Relaxed surfaces of La2BiTe (R-3m)

Miller indices refer to the conventional cell with roughly a = 4.7 Å, c = 22.8 Å. A slab's termination, or an adsorbate's site, needn't be the most stable one. Unless it was free, the lattice is the bulk crystal's, which may come from another functional.

A (10-14) slab (5 Bi, 10 La and 5 Te atoms), relaxed in r2SCAN:
20
Lattice="4.6617 0 0 0 9.2896 0 0 0 28.8209" pbc="T T F"
Te 2.331 2.318 7.733
Bi 2.331 6.945 7.68
La 0 4.668 8.016
La 0 9.241 7.975
Bi 0 0.004 11.144
La 2.331 2.324 11.11
La 2.331 6.971 11.089
Te 0 4.648 11.163
La 0 0.029 14.403
Bi 2.331 2.339 14.41
La 0 4.649 14.418
Te 2.331 6.984 14.41
Te 0 0.03 17.658
La 2.331 2.355 17.711
Bi 0 4.675 17.677
La 2.331 6.997 17.732
La 0 0.011 20.805
La 0 4.728 20.846
Te 2.331 2.361 21.088
Bi 2.331 7.023 21.141

A (20-25) slab (14 Bi, 28 La and 14 Te atoms), relaxed in r2SCAN:
56
Lattice="9.3235 0 0 -2.3309 16.5699 0 0 0 28.5527" pbc="T T F"
Te 0 10.719 7.808
La 2.214 12.819 8.544
La 7.108 12.819 8.545
Bi 4.661 14.99 8.542
Bi 0 15.085 8.674
La -0.037 0.639 9.385
La 4.698 0.641 9.386
Te 2.325 2.956 9.573
Te 6.997 2.977 9.576
La 0.003 5.179 10.329
La 4.657 5.171 10.322
Bi 2.357 7.445 10.432
Bi 6.965 7.442 10.432
La -0.002 9.659 10.905
La 4.664 9.642 11.188
Te 2.318 11.977 11.57
Te 7.005 11.978 11.571
La 4.662 14.288 11.923
La -0.001 14.309 11.992
Bi 4.671 0.003 12.474
Bi 9.314 0.002 12.473
La 2.328 2.278 12.891
La 6.995 2.284 12.896
Te 0.003 4.542 13.417
Te 4.659 4.549 13.389
La 2.325 6.847 13.781
La 6.999 6.842 13.78
Bi -0.001 9.121 14.198
Bi 4.663 9.088 14.355
La 2.337 11.363 14.772
La 6.986 11.367 14.773
Te 4.659 13.667 15.136
Te 0.003 13.661 15.164
La 2.334 15.932 15.661
La 6.99 15.925 15.657
Bi 2.322 1.637 16.078
Bi 7.002 1.637 16.08
La 0 3.921 16.629
La 4.663 3.9 16.561
Te 2.343 6.232 16.983
Te 6.981 6.231 16.981
La -0.002 8.567 17.364
La 4.664 8.551 17.648
Bi 2.305 10.764 18.121
Bi 7.02 10.767 18.12
La 0.004 13.039 18.231
La 4.658 13.03 18.224
Te 6.988 15.232 18.977
Te 2.336 15.253 18.979
La 2.295 0.999 19.166
La 7.029 1 19.168
Bi 4.661 3.125 19.879
Bi 0.001 3.219 20.01
La 2.448 5.39 20.008
La 6.877 5.391 20.008
Te 4.662 7.49 20.745

A (10-17) slab (12 Bi, 24 La and 12 Te atoms), relaxed in r2SCAN:
48
Lattice="9.3235 0 0 -2.3309 12.0855 0 0 0 30.8148" pbc="T T F"
Te 0 6.811 7.821
La 7.149 4.679 8.646
La 2.177 4.684 8.651
Bi 4.66 2.579 8.908
Bi 0.004 2.434 9.012
La 2.378 0.422 9.932
La 6.947 0.44 9.948
Te 2.351 10.236 10.283
Te 6.972 10.261 10.255
La -0.006 8.024 10.856
La 4.666 8.122 11.143
Bi 2.345 5.811 11.609
Bi 6.978 5.806 11.604
La 4.66 3.532 12.213
La 0.002 3.533 12.269
Te 2.335 1.327 12.938
Te 6.989 1.327 12.954
La 2.319 11.177 13.542
La 7.005 11.161 13.497
Bi 0.001 8.918 14.075
Bi 4.662 8.948 14.181
La 2.319 6.703 14.774
La 7.005 6.695 14.762
Te 0.001 4.471 15.43
Te 4.661 4.468 15.385
La 2.342 2.236 16.041
La 6.98 2.244 16.053
Bi 6.992 12.077 16.633
Bi 4.661 0.021 16.74
La 0.012 9.847 17.273
La 4.649 9.864 17.318
Te 2.327 7.611 17.876
Te 6.996 7.612 17.861
La 4.659 5.405 18.546
La 0.001 5.407 18.602
Bi 2.317 3.127 19.206
Bi 7.007 3.132 19.211
La -0.005 0.817 19.672
La 4.667 0.915 19.959
Te -0.02 10.789 20.532
Te 4.682 10.763 20.56
La 2.283 8.517 20.883
La 7.039 8.499 20.867
Bi 4.658 6.504 21.803
Bi 0.002 6.36 21.907
La 2.484 4.255 22.164
La 6.836 4.26 22.168
Te 4.662 2.128 22.993

A (20-25) slab (7 Bi, 14 La and 7 Te atoms), relaxed in r2SCAN with the first 10 atoms held:
28
Lattice="4.6617 0 0 -2.3309 16.5699 0 0 0 28.0984" pbc="T T F"
La 0 14.309 11.964
Bi 0 0 12.432
La 2.331 2.261 12.9
Te 0 4.552 13.354
La 2.331 6.844 13.808
Bi 0 9.105 14.276
La 2.331 11.365 14.744
Te 0 13.657 15.199
La 2.331 15.949 15.653
Bi 2.331 1.639 16.121
Te 0 10.617 7.916
La 2.331 12.669 8.408
Bi 0 15.018 8.642
La 0 0.599 9.334
Te 2.331 2.938 9.577
La 0 5.162 10.282
Bi 2.331 7.385 10.466
La 0 9.631 10.941
Te 2.331 11.984 11.527
La 0 3.937 16.595
Te 2.331 6.23 16.952
La 0 8.528 17.467
Bi 2.331 10.734 18.142
La 0 13.025 18.263
Te 2.331 15.252 18.988
La 2.331 1.011 19.19
La 2.331 5.413 19.941
Bi 0 3.219 19.962

A (10-17) slab (6 Bi, 12 La and 6 Te atoms), relaxed in r2SCAN with the first 10 atoms held:
24
Lattice="4.6617 0 0 -2.3309 12.0855 0 0 0 30.1693" pbc="T T F"
La 0 3.568 12.233
Te 2.331 1.323 12.878
La 2.331 11.163 13.524
Bi 0 8.939 14.143
La 2.331 6.715 14.762
Te 0 4.469 15.407
La 2.331 2.224 16.053
Bi 0 0 16.672
La 0 9.861 17.291
Te 2.331 7.616 17.937
Te 0 6.969 7.918
La 2.331 4.934 8.533
Bi 0 2.588 9
La 2.331 0.499 9.834
Te 2.331 10.332 10.299
La 0 8.055 10.897
Bi 2.331 5.813 11.621
La 0 5.389 18.576
Bi 2.331 3.119 19.193
La 0 0.846 19.766
Te 0 10.787 20.588
La 2.331 8.516 20.92
Bi 0 6.396 21.873
La 2.331 4.237 22.116
